Relaxed point defects in LiGe3P3 (Pbam)

Each is one defect in a periodic cell, named by the atoms that it adds and removes. Nearby atoms may have rearranged, and its site needn't be the most stable one. Unless it was free, the lattice is the bulk crystal's, which may come from another functional.

One interstitial P atom (Ge36Li12P37, charge +2, atomic moments summing to 0.5 μB), loosely relaxed in r2SCAN:
85
Lattice="-9.9828 0 0 0 0 -10.8536 0 -15.9494 0" pbc="T T T"
P -4.773 -13.965 -10.836
Ge -1.403 -4.038 -10.847
Ge -0.677 -1.549 -10.844
Ge -8.745 -11.782 -10.64
P -0.342 -13.28 -9.493
P -2.152 -12.098 -9.194
P -7.874 -3.484 -9.053
Ge -6.222 -13.622 -9.048
P -7.092 -11.447 -8.987
Ge -1.209 -9.958 -9.045
P -3.081 -8.635 -9.035
P -6.953 -7.127 -9.043
Ge -8.742 -5.654 -9.037
P -2.869 -4.469 -9.045
Ge -3.765 -2.314 -9.034
P -2.001 -0.803 -9.012
P -7.887 -15.259 -8.95
Ge -9.347 -14.373 -7.197
P -4.768 -13.982 -7.242
Ge -3.556 -11.955 -7.206
Ge -8.536 -11.944 -7.171
P -9.758 -9.9 -7.2
Ge -4.42 -9.516 -7.23
Li -7.143 -9.083 -7.195
Li -2.867 -6.753 -7.166
Ge -5.558 -6.352 -7.235
P -0.187 -6.03 -7.234
Ge -6.409 -3.951 -7.238
Ge -1.402 -4.007 -7.233
P -5.176 -1.935 -7.226
Ge -0.554 -1.597 -7.222
Li -2.135 -14.846 -7.083
Li -7.813 -1.208 -7.119
P -7.888 -15.162 -5.373
Ge -6.169 -13.616 -5.391
P -2.078 -12.464 -5.44
Ge -1.222 -10.275 -5.416
P -3.018 -8.806 -5.413
P -6.948 -7.105 -5.429
Ge -8.747 -5.647 -5.427
P -2.874 -4.504 -5.437
P -7.874 -3.474 -5.428
Ge -3.757 -2.342 -5.424
P -1.964 -0.87 -5.416
P -7.073 -11.451 -5.343
Li -2.134 -14.806 -3.668
Ge -9.38 -14.431 -3.654
Li -7.139 -9.083 -3.652
Li -2.844 -6.799 -3.652
Li -7.803 -1.247 -3.69
P -4.774 -13.967 -3.563
Ge -8.591 -11.994 -3.595
Ge -3.532 -11.96 -3.606
P -9.763 -9.941 -3.615
Ge -4.418 -9.571 -3.61
Ge -5.549 -6.351 -3.615
P -0.188 -6.036 -3.626
Ge -6.409 -3.955 -3.615
Ge -1.406 -4.021 -3.631
P -5.172 -1.943 -3.62
Ge -0.542 -1.622 -3.627
P -7.92 -15.281 -1.908
P -1.987 -0.839 -1.852
Ge -6.245 -13.679 -1.759
P -2.061 -12.421 -1.793
Ge -1.207 -10.226 -1.798
P -2.991 -8.748 -1.844
P -6.961 -7.118 -1.828
Ge -8.75 -5.649 -1.821
P -2.858 -4.487 -1.81
P -7.876 -3.481 -1.805
Ge -3.763 -2.335 -1.815
P -7.274 -11.577 -1.669
Ge -3.668 -11.87 -0.154
Li -2.268 -14.85 -0.108
Ge -4.433 -9.411 -0.054
Li -2.871 -6.728 -0.06
Ge -9.348 -15.17 -0.018
P -9.775 -9.686 -0.004
Li -7.117 -9.054 -0.047
Ge -5.563 -6.386 -0.008
P -0.172 -6.033 0.001
Ge -6.397 -3.985 0.001
P -5.165 -1.957 -0.003
Li -7.718 -1.424 -0.043

One interstitial P atom (Ge36Li12P37, charge -2, atomic moments summing to 0.5 μB), relaxed in r2SCAN:
85
Lattice="-9.9828 0 0 0 0 -10.8536 0 -15.9494 0" pbc="T T T"
P -0.403 -6.258 -10.852
P -5.437 -2.043 -10.85
P -4.542 -13.906 -10.837
Ge -8.222 -11.679 -10.819
Li -6.89 -9.06 -10.812
Li -3.067 -6.891 -10.833
Ge -1.719 -4.261 -10.849
Ge -0.778 -1.812 -10.849
Li -2.055 -15.018 -10.714
Li -8.028 -0.934 -10.736
P -0.077 -15.867 -9.251
P -7.745 -14.852 -9.078
P -3.212 -4.825 -9.051
P -2.287 -1.113 -9.056
Ge -5.912 -13.375 -9.017
P -1.803 -12.388 -9.039
P -6.733 -11.143 -9.009
Ge -0.99 -10.18 -9.044
P -2.891 -8.824 -9.038
P -7.085 -7.125 -9.041
Ge -8.985 -5.771 -9.044
P -8.171 -3.557 -9.046
Ge -4.074 -2.618 -9.037
Li -8.1 -0.982 -7.479
Li -1.904 -14.963 -7.438
Ge -9.197 -14.12 -7.277
Li -3.076 -6.878 -7.273
Ge -1.72 -4.24 -7.256
Ge -0.794 -1.83 -7.279
P -4.516 -13.918 -7.225
Ge -3.242 -11.959 -7.2
Ge -8.245 -11.718 -7.241
P -9.562 -9.733 -7.229
Ge -4.238 -9.639 -7.22
Li -6.906 -9.068 -7.238
Ge -5.743 -6.323 -7.201
P -0.403 -6.218 -7.227
Ge -6.735 -3.999 -7.202
P -5.455 -2.044 -7.24
P -7.824 -15.001 -5.453
Ge -5.976 -13.564 -5.427
P -1.76 -12.391 -5.404
P -6.792 -11.352 -5.378
Ge -0.987 -10.174 -5.419
P -2.863 -8.79 -5.42
P -7.114 -7.167 -5.41
Ge -8.984 -5.781 -5.415
P -3.165 -4.612 -5.407
P -8.208 -3.567 -5.413
Ge -3.994 -2.401 -5.433
P -2.144 -0.967 -5.444
Li -2.008 -14.919 -3.648
Ge -9.233 -14.22 -3.65
P -4.55 -13.948 -3.611
Ge -3.267 -11.959 -3.619
Ge -8.31 -11.828 -3.616
P -9.54 -9.798 -3.612
Ge -4.236 -9.611 -3.623
Li -6.904 -9.12 -3.595
Li -3.062 -6.837 -3.639
Ge -5.728 -6.335 -3.614
P -0.431 -6.161 -3.611
Ge -1.665 -4.132 -3.614
Ge -6.714 -3.993 -3.611
P -5.425 -2.007 -3.619
Ge -0.747 -1.738 -3.615
Li -7.971 -1.03 -3.642
P -3.193 -4.621 -1.861
P -7.839 -14.988 -1.82
Ge -5.987 -13.553 -1.8
P -1.773 -12.398 -1.814
P -6.793 -11.336 -1.839
Ge -0.986 -10.185 -1.807
P -2.856 -8.793 -1.816
P -7.094 -7.158 -1.812
Ge -8.98 -5.787 -1.803
P -8.217 -3.562 -1.823
Ge -3.994 -2.406 -1.807
P -2.162 -0.95 -1.819
Ge -9.224 -14.06 -0.034
Ge -3.248 -11.958 -0.024
P -9.565 -9.713 -0.001
Ge -4.229 -9.631 -0.025
Ge -5.735 -6.306 -0.005
Ge -6.734 -3.988 -0.028

Li in place of one Ge atom (Ge35Li13P36, charge +1), relaxed in r2SCAN:
84
Lattice="-9.9828 0 0 0 0 -10.8536 0 -15.9494 0" pbc="T T T"
P -4.726 -14.151 -10.796
Ge -3.469 -12.215 -10.817
Ge -8.291 -11.685 -10.774
Ge -4.304 -9.817 -10.838
Li -2.926 -6.906 -10.846
Li -7.135 -9.011 -10.713
P -8.254 -15.105 -9.067
P -6.823 -11.118 -9.059
P -7 -7.03 -9.05
P -2.998 -4.479 -9.054
P -7.955 -3.436 -9.056
Li -6.271 -13.51 -8.98
P -1.941 -12.553 -9.028
Ge -1.15 -10.34 -9.04
P -3.016 -8.923 -9.034
Ge -8.835 -5.613 -9.048
Ge -3.826 -2.276 -9.045
P -1.98 -0.853 -9.05
Li -7.092 -8.998 -7.387
P -4.685 -14.126 -7.261
Ge -9.123 -13.997 -7.27
Ge -8.248 -11.636 -7.28
Li -7.919 -1.053 -7.25
Li -2.197 -14.882 -7.153
Ge -3.441 -12.187 -7.221
P -9.748 -9.816 -7.222
Ge -4.331 -9.816 -7.231
Li -2.932 -6.901 -7.249
Ge -5.62 -6.282 -7.23
P -0.273 -6.034 -7.247
Ge -1.527 -4.035 -7.244
Ge -6.496 -3.893 -7.235
P -5.25 -1.882 -7.233
Ge -0.603 -1.676 -7.236
P -7.935 -14.999 -5.456
Ge -6.034 -13.623 -5.482
P -1.913 -12.525 -5.429
P -6.872 -11.382 -5.393
Ge -1.143 -10.313 -5.411
P -3.012 -8.903 -5.432
P -7.017 -7.108 -5.45
Ge -8.833 -5.655 -5.432
P -2.983 -4.485 -5.428
P -7.972 -3.465 -5.429
Ge -3.82 -2.289 -5.428
P -1.964 -0.876 -5.422
Li -2.047 -14.846 -3.633
Ge -9.326 -14.236 -3.627
P -4.719 -14.082 -3.61
Ge -3.415 -12.13 -3.605
Ge -8.401 -11.85 -3.609
P -9.706 -9.86 -3.604
Ge -4.322 -9.75 -3.615
Li -7.066 -9.071 -3.632
Li -2.936 -6.885 -3.645
Ge -5.645 -6.33 -3.626
P -0.276 -6.049 -3.625
Ge -1.509 -4.035 -3.621
Ge -6.499 -3.926 -3.624
P -5.26 -1.912 -3.626
Ge -0.597 -1.664 -3.609
Li -7.889 -1.067 -3.625
P -7.946 -15.015 -1.802
P -1.959 -12.518 -1.792
P -6.908 -11.411 -1.812
Ge -1.153 -10.315 -1.805
P -3.01 -8.897 -1.8
P -7.015 -7.116 -1.808
Ge -8.832 -5.662 -1.814
P -2.987 -4.483 -1.82
P -7.963 -3.478 -1.817
Ge -3.832 -2.29 -1.816
P -1.992 -0.861 -1.822
Ge -6.052 -13.635 -1.745
Li -2.18 -14.87 -0.057
Ge -9.23 -14.049 -0.011
P -9.751 -9.823 -0.002
Ge -5.625 -6.302 -0.012
P -0.274 -6.03 -0.002
Ge -1.528 -4.031 -0.008
Ge -6.487 -3.907 -0.007
P -5.252 -1.892 -0.008
Ge -0.62 -1.663 -0.01
Li -7.937 -1.082 -0.027

Li in place of one Ge atom (Ge35Li13P36, charge -3), relaxed in r2SCAN:
84
Lattice="-9.9828 0 0 0 0 -10.8536 0 -15.9494 0" pbc="T T T"
Ge -5.606 -6.432 -10.852
Ge -1.371 -3.923 -10.851
Li -7.201 -9.47 -10.845
P -0.259 -6.063 -10.848
Ge -6.447 -4.001 -10.849
P -2.078 -12.441 -9.052
Ge -1.189 -10.25 -9.106
Ge -8.793 -5.706 -9.062
P -2.917 -4.51 -9.056
Ge -3.758 -2.331 -9.055
P -7.943 -15.137 -9.032
Ge -6.214 -13.555 -9.049
P -7.01 -11.415 -9.006
P -3.048 -8.84 -9.019
P -7.002 -7.186 -9.044
P -7.92 -3.519 -9.048
P -2.026 -0.764 -9.005
Ge -9.371 -14.335 -7.278
Ge -8.492 -11.936 -7.308
P -9.76 -9.937 -7.26
Li -2.9 -6.873 -7.254
Ge -1.466 -4.017 -7.254
Ge -0.586 -1.604 -7.255
Li -2.108 -14.759 -7.217
P -4.762 -14.014 -7.237
Ge -3.543 -11.994 -7.241
Ge -4.409 -9.595 -7.196
Li -7.068 -9.277 -7.237
Ge -5.608 -6.411 -7.23
P -0.232 -6.035 -7.236
Ge -6.447 -3.99 -7.24
P -5.206 -1.968 -7.243
Li -7.839 -1.091 -7.227
P -7.996 -15.083 -5.433
Ge -6.187 -13.617 -5.429
P -2.071 -12.465 -5.428
P -7.128 -11.478 -5.429
Ge -1.163 -10.304 -5.427
P -2.944 -8.816 -5.426
P -7.016 -7.164 -5.425
Ge -8.792 -5.673 -5.424
P -2.91 -4.501 -5.427
P -7.91 -3.494 -5.426
Ge -3.776 -2.328 -5.427
P -1.974 -0.855 -5.431
Li -2.103 -14.748 -3.654
Ge -4.417 -9.589 -3.667
Ge -9.368 -14.329 -3.593
P -4.762 -14.018 -3.624
Ge -3.555 -11.991 -3.625
P -9.759 -9.935 -3.597
Li -7.071 -9.267 -3.62
Li -2.907 -6.863 -3.584
Ge -5.611 -6.406 -3.611
P -0.236 -6.034 -3.613
Ge -6.454 -3.986 -3.605
Ge -1.465 -4.013 -3.595
P -5.207 -1.966 -3.612
Ge -0.588 -1.594 -3.595
Li -7.838 -1.086 -3.637
Ge -8.484 -11.931 -3.549
P -6.987 -11.405 -1.859
P -2.029 -0.757 -1.85
P -7.94 -15.135 -1.834
Ge -6.211 -13.557 -1.814
P -2.084 -12.437 -1.814
Ge -1.194 -10.248 -1.756
P -3.055 -8.84 -1.833
P -7.005 -7.185 -1.81
Ge -8.795 -5.701 -1.784
P -2.916 -4.509 -1.799
P -7.926 -3.51 -1.799
Ge -3.76 -2.33 -1.799
Li -2.104 -14.68 -0.002
Ge -9.356 -14.413 -0.01
P -4.786 -13.993 -0.003
Ge -3.556 -11.986 -0.007
Li -8.592 -11.885 -0.01
P -9.82 -9.75 -0.006
Ge -4.439 -9.595 -0.002
Li -2.862 -6.887 0.001
P -5.209 -1.978 0
Ge -0.506 -1.196 -0.002
Li -7.807 -1.035 -0.012

Li in place of one P atom (Ge36Li13P35, charge +2), relaxed in r2SCAN:
84
Lattice="-9.9828 0 0 0 0 -10.8536 0 -15.9494 0" pbc="T T T"
Li -2.847 -6.869 -10.851
Ge -1.438 -4.04 -10.852
Ge -0.588 -1.655 -10.851
Li -2.351 -14.957 -10.825
P -4.789 -14.012 -10.807
Ge -3.498 -12.04 -10.827
P -9.705 -9.787 -10.846
Li -7.02 -9.084 -10.825
P -0.199 -6.038 -10.849
Ge -6.42 -3.975 -10.845
P -1.99 -12.465 -9.058
Ge -1.15 -10.253 -9.056
P -2.967 -8.831 -9.055
P -6.941 -7.121 -9.05
Li -9.621 -15.639 -9.003
Ge -6.429 -13.93 -9.036
P -7.026 -11.582 -9.041
Ge -8.746 -5.658 -9.046
P -2.901 -4.496 -9.045
P -7.887 -3.477 -9.043
Ge -3.823 -2.346 -9.042
P -2 -0.901 -9.046
P -4.787 -14.007 -7.28
Ge -3.464 -12.034 -7.269
P -9.703 -9.766 -7.268
Li -7.001 -9.091 -7.286
Li -2.844 -6.869 -7.254
Li -2.382 -14.983 -7.248
Ge -8.478 -11.758 -7.213
Ge -4.333 -9.629 -7.244
Ge -5.544 -6.369 -7.232
P -0.2 -6.036 -7.244
Ge -6.421 -3.977 -7.235
Ge -1.439 -4.038 -7.235
P -5.213 -1.941 -7.221
Ge -0.588 -1.655 -7.229
Ge -9.733 -13.889 -6.905
Li -7.86 -1.253 -6.839
P -8.096 -14.93 -5.505
Ge -6.154 -13.559 -5.46
P -1.829 -12.491 -5.543
Ge -1.098 -10.229 -5.458
P -6.977 -11.37 -5.42
P -2.937 -8.844 -5.437
P -6.954 -7.133 -5.437
Ge -8.767 -5.68 -5.425
P -2.893 -4.492 -5.423
P -7.873 -3.511 -5.413
Ge -3.771 -2.325 -5.422
P -1.955 -0.868 -5.426
Li -2.142 -14.927 -3.618
Ge -9.442 -14.19 -3.611
P -4.75 -14.047 -3.63
Ge -3.301 -12.144 -3.628
Ge -8.445 -11.835 -3.619
P -9.698 -9.844 -3.622
Ge -4.269 -9.706 -3.635
Li -7.017 -9.108 -3.626
Li -2.836 -6.877 -3.619
Ge -5.556 -6.383 -3.622
P -0.208 -6.043 -3.617
Ge -6.401 -3.969 -3.614
Ge -1.423 -4.022 -3.615
P -5.199 -1.935 -3.616
Ge -0.548 -1.635 -3.61
Li -7.881 -0.986 -3.628
P -8.036 -14.951 -1.763
Ge -6.129 -13.557 -1.79
P -6.968 -11.371 -1.817
Ge -1.115 -10.238 -1.8
P -2.955 -8.854 -1.809
P -6.95 -7.131 -1.812
Ge -8.763 -5.679 -1.811
P -2.895 -4.491 -1.814
P -7.871 -3.51 -1.818
Ge -3.773 -2.324 -1.804
P -1.96 -0.863 -1.805
P -1.87 -12.495 -1.721
Li -7.866 -1.26 -0.393
Ge -9.66 -13.949 -0.349
Ge -8.467 -11.774 -0.034
Ge -4.351 -9.631 -0.006
Ge -5.545 -6.366 -0.002
P -5.215 -1.938 -0.009

Li in place of one P atom (Ge36Li13P35, charge -2), loosely relaxed in r2SCAN:
84
Lattice="-9.9828 0 0 0 0 -10.8536 0 -15.9494 0" pbc="T T T"
Ge -3.6 -12.359 -10.851
P -9.731 -9.946 -10.85
Li -7.011 -9.271 -10.852
Ge -0.641 -1.561 -10.851
Li -4.666 -14.917 -10.843
Ge -4.344 -9.816 -10.847
Li -2.92 -6.972 -10.847
Ge -6.056 -13.675 -9.222
P -2.993 -8.901 -9.068
P -7.005 -7.108 -9.059
Ge -8.811 -5.642 -9.054
P -2.056 -0.778 -9.069
P -7.982 -15.056 -8.986
P -2.011 -12.49 -9.032
P -7.032 -11.508 -9.026
Ge -1.163 -10.333 -9.032
P -2.962 -4.472 -9.048
P -7.97 -3.45 -9.04
Ge -3.817 -2.294 -9.041
Ge -3.505 -12.043 -7.253
Li -7.069 -9.207 -7.257
Li -7.896 -1.023 -7.258
Li -2.151 -14.693 -7.174
Ge -9.425 -14.335 -7.222
P -4.777 -14.015 -7.23
Ge -8.518 -11.95 -7.246
P -9.714 -9.901 -7.223
Ge -4.375 -9.645 -7.249
Li -2.9 -6.924 -7.245
Ge -5.614 -6.348 -7.239
P -0.264 -5.994 -7.245
Ge -1.495 -3.966 -7.24
Ge -6.492 -3.942 -7.238
P -5.258 -1.921 -7.241
Ge -0.637 -1.531 -7.24
P -7.98 -15.08 -5.425
Ge -6.141 -13.629 -5.422
P -2.049 -12.45 -5.421
P -7.059 -11.475 -5.426
Ge -1.159 -10.287 -5.421
P -2.991 -8.853 -5.422
P -7.012 -7.121 -5.434
Ge -8.814 -5.65 -5.428
P -2.96 -4.469 -5.434
P -7.961 -3.465 -5.431
Ge -3.828 -2.291 -5.428
P -2.045 -0.806 -5.431
Li -2.152 -14.699 -3.672
Ge -9.426 -14.331 -3.64
P -4.774 -14.019 -3.612
Ge -3.506 -12.043 -3.596
Ge -8.514 -11.946 -3.606
P -9.719 -9.893 -3.619
Ge -4.377 -9.647 -3.603
Li -7.07 -9.216 -3.602
Li -2.904 -6.932 -3.597
Ge -5.615 -6.351 -3.621
P -0.268 -5.997 -3.618
Ge -1.496 -3.967 -3.622
Ge -6.491 -3.942 -3.62
P -5.26 -1.918 -3.62
Ge -0.638 -1.533 -3.614
Li -7.902 -1.028 -3.603
P -7.989 -15.06 -1.868
P -2.004 -12.49 -1.815
P -7.026 -11.516 -1.817
Ge -1.166 -10.331 -1.815
P -2.998 -8.901 -1.772
P -7.005 -7.113 -1.808
Ge -8.811 -5.645 -1.809
P -2.961 -4.471 -1.816
P -7.97 -3.453 -1.823
Ge -3.815 -2.293 -1.821
P -2.051 -0.78 -1.791
Ge -6.06 -13.692 -1.622
Li -1.803 -14.539 -0.005
Ge -9.293 -14.343 0
Ge -8.47 -11.945 0.001
Ge -5.605 -6.331 -0.005
P -0.27 -6.006 -0.006
Ge -1.5 -3.982 -0.002
Ge -6.508 -3.902 -0.002
P -5.229 -1.879 -0.006
Li -7.954 -0.993 0

Li in place of one P atom (Ge36Li13P35, charge +1, atomic moments summing to 0.5 μB), relaxed in r2SCAN:
84
Lattice="-9.9828 0 0 0 0 -10.8536 0 -15.9494 0" pbc="T T T"
Ge -6.426 -3.969 -10.851
P -4.756 -14.008 -10.799
Ge -3.513 -12.015 -10.838
Li -7.043 -9.115 -10.832
P -2 -12.458 -9.067
Ge -1.148 -10.266 -9.06
P -2.96 -8.824 -9.057
P -6.947 -7.117 -9.055
P -2.008 -0.873 -9.054
Li -9.574 -15.678 -9.005
Ge -6.404 -13.963 -9.031
P -7.008 -11.605 -9.024
Ge -8.748 -5.65 -9.049
P -2.915 -4.484 -9.049
P -7.892 -3.466 -9.047
Ge -3.822 -2.327 -9.047
P -4.758 -13.994 -7.273
Ge -3.473 -12.016 -7.271
P -9.71 -9.805 -7.259
Ge -4.337 -9.614 -7.25
Li -7.016 -9.122 -7.282
Li -2.849 -6.876 -7.25
Li -2.34 -14.929 -7.228
Ge -8.483 -11.803 -7.212
Ge -5.548 -6.365 -7.238
P -0.202 -6.02 -7.245
Ge -6.425 -3.968 -7.241
Ge -1.448 -4.024 -7.242
P -5.217 -1.931 -7.227
Ge -0.602 -1.64 -7.234
Ge -9.675 -13.965 -6.905
Li -7.861 -1.245 -6.832
P -8.045 -14.968 -5.497
Ge -6.14 -13.573 -5.461
P -1.913 -12.466 -5.498
P -6.995 -11.396 -5.413
Ge -1.116 -10.245 -5.444
P -2.94 -8.824 -5.441
P -6.955 -7.123 -5.438
Ge -8.763 -5.668 -5.428
P -2.899 -4.482 -5.428
P -7.881 -3.495 -5.422
Ge -3.773 -2.313 -5.428
P -1.961 -0.852 -5.423
Ge -4.329 -9.621 -3.651
Li -2.113 -14.832 -3.6
Ge -9.39 -14.249 -3.562
P -4.738 -14.019 -3.638
Ge -3.425 -12.042 -3.642
Ge -8.446 -11.878 -3.598
P -9.707 -9.884 -3.608
Li -7.038 -9.118 -3.626
Li -2.848 -6.882 -3.615
Ge -5.556 -6.366 -3.623
P -0.208 -6.03 -3.622
Ge -6.412 -3.956 -3.617
Ge -1.427 -4.011 -3.62
P -5.2 -1.926 -3.622
Ge -0.546 -1.618 -3.614
Li -7.859 -0.98 -3.624
P -7.95 -15.012 -1.755
Ge -6.096 -13.588 -1.783
P -2.003 -12.492 -1.79
P -6.963 -11.408 -1.802
Ge -1.151 -10.292 -1.806
P -2.967 -8.852 -1.815
P -6.953 -7.122 -1.814
Ge -8.761 -5.668 -1.814
P -2.902 -4.484 -1.82
P -7.885 -3.494 -1.819
Ge -3.774 -2.313 -1.81
P -1.96 -0.854 -1.812
Li -7.857 -1.253 -0.39
Ge -9.529 -14.071 -0.248
Li -2.272 -14.868 -0.036
Ge -8.459 -11.848 -0.014
P -9.709 -9.854 -0.01
Ge -4.363 -9.617 -0.001
Li -2.85 -6.886 -0.016
Ge -5.546 -6.361 -0.005
P -0.201 -6.024 0
Ge -1.449 -4.028 -0.001
P -5.217 -1.933 -0.013
Ge -0.592 -1.643 -0.002

Li in place of one P atom (Ge36Li13P35, charge -1, atomic moments summing to 0.6 μB), relaxed in r2SCAN:
84
Lattice="-9.9828 0 0 0 0 -10.8536 0 -15.9494 0" pbc="T T T"
P -9.732 -9.896 -10.851
Li -4.652 -14.967 -10.815
Ge -3.529 -12.356 -10.843
Ge -4.326 -9.829 -10.844
Li -7 -9.221 -10.848
Li -2.92 -6.959 -10.848
Li -7.969 -1.043 -10.849
Ge -6.175 -13.648 -9.215
P -2.992 -8.896 -9.064
P -7.003 -7.103 -9.06
Ge -8.816 -5.645 -9.052
P -2.058 -0.787 -9.074
P -8.025 -15.067 -9.008
P -1.961 -12.487 -9.025
P -7.053 -11.475 -9.043
Ge -1.152 -10.31 -9.031
P -2.963 -4.479 -9.049
P -7.97 -3.454 -9.041
Ge -3.819 -2.304 -9.042
P -4.767 -14.016 -7.293
Ge -3.487 -12.035 -7.273
Li -7.902 -1.06 -7.255
Li -2.136 -14.725 -7.194
Ge -9.415 -14.31 -7.204
Ge -8.502 -11.933 -7.227
P -9.708 -9.896 -7.213
Ge -4.372 -9.645 -7.249
Li -7.065 -9.167 -7.246
Li -2.899 -6.912 -7.241
Ge -5.611 -6.342 -7.24
P -0.266 -6 -7.242
Ge -1.497 -3.975 -7.241
Ge -6.491 -3.942 -7.239
P -5.258 -1.922 -7.245
Ge -0.641 -1.547 -7.243
P -7.968 -15.092 -5.429
Ge -6.136 -13.645 -5.424
P -2.057 -12.473 -5.423
P -7.019 -11.473 -5.424
Ge -1.159 -10.301 -5.423
P -2.989 -8.867 -5.423
P -7.008 -7.115 -5.434
Ge -8.816 -5.651 -5.429
P -2.96 -4.47 -5.433
P -7.96 -3.468 -5.432
Ge -3.832 -2.294 -5.429
P -2.046 -0.811 -5.433
Li -2.133 -14.729 -3.656
Ge -9.403 -14.32 -3.647
P -4.759 -14.023 -3.556
Ge -3.489 -12.043 -3.575
Ge -8.493 -11.934 -3.615
P -9.712 -9.898 -3.625
Ge -4.374 -9.653 -3.604
Li -7.071 -9.17 -3.623
Li -2.902 -6.921 -3.6
Ge -5.611 -6.343 -3.622
P -0.268 -6.003 -3.62
Ge -1.497 -3.977 -3.621
Ge -6.491 -3.942 -3.621
P -5.26 -1.919 -3.619
Ge -0.641 -1.551 -3.619
Li -7.907 -1.066 -3.608
P -8.013 -15.078 -1.843
P -1.962 -12.488 -1.816
P -7.032 -11.479 -1.8
Ge -1.158 -10.308 -1.813
P -3 -8.899 -1.777
P -7.002 -7.105 -1.81
Ge -8.815 -5.646 -1.809
P -2.963 -4.476 -1.816
P -7.968 -3.455 -1.823
Ge -3.817 -2.299 -1.822
P -2.05 -0.79 -1.794
Ge -6.154 -13.666 -1.616
Li -1.826 -14.579 -0.012
Ge -9.338 -14.314 -0.01
Ge -8.513 -11.907 -0.004
Ge -5.603 -6.324 -0.005
P -0.269 -6.012 -0.005
Ge -1.503 -3.993 -0.004
Ge -6.51 -3.903 -0.002
P -5.228 -1.883 -0.006
Ge -0.648 -1.58 0

Ge in place of one P atom (Ge37Li12P35, charge +1), relaxed in r2SCAN:
84
Lattice="-9.9828 0 0 0 0 -10.8536 0 -15.9494 0" pbc="T T T"
Ge -9.443 -14.156 -10.818
Ge -8.492 -11.803 -10.849
Ge -0.607 -1.63 -10.846
Ge -1.107 -10.251 -9.051
P -8.06 -15.004 -9.039
Ge -6.197 -13.576 -9.043
Ge -1.84 -12.612 -9.048
P -7.011 -11.378 -9.039
P -2.931 -8.812 -9.043
P -7.002 -7.185 -9.048
Ge -8.803 -5.71 -9.046
P -2.936 -4.513 -9.047
P -7.92 -3.541 -9.042
Ge -3.816 -2.343 -9.045
P -2.022 -0.867 -9.049
Ge -9.44 -14.16 -7.266
Li -2.189 -14.881 -7.198
P -4.813 -14.031 -7.211
Ge -3.43 -12.121 -7.217
Ge -8.49 -11.807 -7.232
P -9.715 -9.798 -7.208
Ge -4.276 -9.693 -7.244
Li -7.046 -9.147 -7.193
Li -2.881 -6.852 -7.237
Ge -5.614 -6.414 -7.24
P -0.25 -6.061 -7.238
Ge -6.459 -3.995 -7.231
Ge -1.468 -4.036 -7.242
P -5.244 -1.972 -7.238
Ge -0.607 -1.624 -7.241
Li -7.898 -1.083 -7.214
P -8.086 -15.025 -5.426
Ge -6.234 -13.599 -5.419
P -2.012 -12.487 -5.388
P -7.035 -11.404 -5.405
Ge -1.167 -10.274 -5.429
P -2.97 -8.825 -5.424
P -6.991 -7.16 -5.423
Ge -8.801 -5.698 -5.431
P -2.934 -4.509 -5.432
P -7.93 -3.524 -5.436
Ge -3.816 -2.34 -5.427
P -2.011 -0.875 -5.429
Li -2.167 -14.858 -3.618
Ge -9.463 -14.232 -3.618
P -4.801 -14.007 -3.613
Ge -3.497 -12.016 -3.611
Ge -8.524 -11.861 -3.611
P -9.743 -9.853 -3.618
Ge -4.349 -9.61 -3.618
Li -7.074 -9.139 -3.619
Li -2.878 -6.836 -3.627
Ge -5.596 -6.369 -3.626
P -0.245 -6.062 -3.623
Ge -6.474 -3.975 -3.617
Ge -1.468 -4.041 -3.622
P -5.242 -1.96 -3.618
Ge -0.605 -1.636 -3.618
Li -7.902 -1.093 -3.61
P -8.091 -15.024 -1.796
Ge -6.235 -13.602 -1.804
P -2.018 -12.471 -1.835
P -7.032 -11.406 -1.818
Ge -1.165 -10.263 -1.809
P -2.966 -8.811 -1.817
P -6.991 -7.157 -1.828
Ge -8.802 -5.696 -1.812
P -2.934 -4.512 -1.808
P -7.934 -3.519 -1.805
Ge -3.815 -2.342 -1.808
P -2.008 -0.879 -1.815
Li -2.198 -14.883 -0.051
P -4.81 -14.025 -0.016
Ge -3.435 -12.096 -0.003
P -9.71 -9.79 -0.026
Ge -4.285 -9.66 -0.003
Li -7.042 -9.139 -0.035
Li -2.881 -6.84 -0.011
Ge -5.621 -6.408 0
P -0.248 -6.062 -0.004
Ge -6.465 -3.988 -0.001
Ge -1.468 -4.038 0.001
P -5.244 -1.969 0
Li -7.898 -1.079 -0.005
